Relaxed surfaces of Y5Mo2O12 (C2/m)

Miller indices refer to the conventional cell with roughly a = 12.2 Å, b = 5.7 Å, c = 7.5 Å, beta = 108.0°. A slab's termination, or an adsorbate's site, needn't be the most stable one. Unless it was free, the lattice is the bulk crystal's, which may come from another functional.

A (11-1) slab (4 Mo, 24 O and 10 Y atoms, net moment 1.2 μB), relaxed in RPBE with the first 18 atoms held:
38
Lattice="6.8407 0 0 2.2435 8.4006 0 0 0 23.1273" pbc="T T F"
O 2.287 3.944 10.048
Y 3.138 1.614 10.054
O 4.928 3.155 10.121
O 6.885 8.225 10.08
Mo 3.845 4.954 10.584
O 2.868 6.696 10.637
O 0.96 1.515 10.802
O 5.591 5.762 10.774
Y 6.998 3.66 10.948
Y 6.47 7.397 12.18
O 3.424 1.142 12.326
O 7.877 5.296 12.353
O 3.759 4.361 12.49
Mo 2.783 6.103 12.543
O 6.583 2.832 13.048
O 8.54 7.903 13.006
Y 1.246 1.042 13.073
O 4.34 7.114 13.079
O 3.71 3.461 6.825
O 5.811 1.682 7.901
Y 2.065 4.827 7.871
O 8.148 6.8 7.907
Mo 5.087 3.315 8.007
O 6.74 4.361 8.326
O 2.252 0.113 8.628
O 4.142 5.313 8.556
Y 5.966 6.82 8.685
Y 2.321 8.399 9.164
Y 4.306 2.659 13.963
Y 7.502 4.237 14.443
O 2.132 2.544 14.499
O 2.486 5.744 14.571
O 6.729 6.696 14.801
Mo 8.382 7.743 15.12
O 5.414 0.974 15.227
O 5.32 4.257 15.22
Y 4.562 6.23 15.256
O 2.917 7.596 16.302

A (11-1) slab with CO added as an adsorbate (1 C, 4 Mo, 25 O and 10 Y atoms, net moment 4 μB), relaxed in RPBE with the first 19 atoms held:
40
Lattice="6.8407 0 0 2.2435 8.4006 0 0 0 23.1273" pbc="T T F"
O 3.71 3.461 5.575
Y 2.065 4.827 6.621
O 5.811 1.682 6.651
O 8.148 6.8 6.657
Mo 5.087 3.315 6.757
O 6.74 4.361 7.076
O 4.142 5.313 7.306
O 2.252 0.113 7.378
Y 5.966 6.82 7.435
Y 2.321 8.399 7.914
Y 3.138 1.614 8.804
O 2.287 3.944 8.798
O 6.885 8.225 8.83
O 4.928 3.155 8.871
Mo 3.845 4.954 9.334
O 2.868 6.696 9.387
O 5.591 5.762 9.524
O 0.96 1.515 9.552
Y 6.998 3.66 9.698
Y 6.534 7.475 10.964
O 3.409 1.14 11.06
O 7.872 5.306 11.065
O 3.754 4.345 11.201
Mo 2.776 6.105 11.298
O 6.529 2.88 11.711
O 4.402 7.047 11.802
O 8.625 7.893 11.764
Y 1.248 1.124 11.875
Y 4.296 2.698 12.761
O 2.118 2.688 13.183
Y 7.452 4.308 13.171
O 2.496 5.77 13.347
O 6.727 6.646 13.338
O 5.19 0.945 13.897
Y 4.614 6.339 13.935
O 5.315 4.29 13.961
Mo 8.311 7.752 13.951
O 3.297 8.236 14.109
C 8.051 7.329 15.923
O 7.909 7.019 17.044

A (11-1) slab (4 Mo, 24 O and 10 Y atoms, net moment 3 μB), relaxed in RPBE with the first 19 atoms held:
38
Lattice="6.8407 0 0 2.2435 8.4006 0 0 0 23.1273" pbc="T T F"
O 3.71 3.461 5.575
Y 2.065 4.827 6.621
O 5.811 1.682 6.651
O 8.148 6.8 6.657
Mo 5.087 3.315 6.757
O 6.74 4.361 7.076
O 4.142 5.313 7.306
O 2.252 0.113 7.378
Y 5.966 6.82 7.435
Y 2.321 8.399 7.914
Y 3.138 1.614 8.804
O 2.287 3.944 8.798
O 6.885 8.225 8.83
O 4.928 3.155 8.871
Mo 3.845 4.954 9.334
O 2.868 6.696 9.387
O 5.591 5.762 9.524
O 0.96 1.515 9.552
Y 6.998 3.66 9.698
Y 6.507 7.362 10.833
O 3.445 1.083 11.017
O 3.784 4.252 11.202
O 7.726 5.278 11.208
Mo 2.821 5.999 11.323
Y 1.293 1.038 11.725
O 6.546 2.723 11.72
O 8.58 7.799 12.037
O 4.541 7.085 12.085
Y 4.341 2.582 12.659
O 2.132 2.467 13.179
Y 7.514 4.124 13.182
O 2.463 5.642 13.411
O 5.333 4.182 13.887
O 5.274 0.808 14.001
Mo 8.289 7.584 13.971
Y 4.537 6.143 14.067
O 6.86 6.522 14.396
O 2.914 7.704 14.999
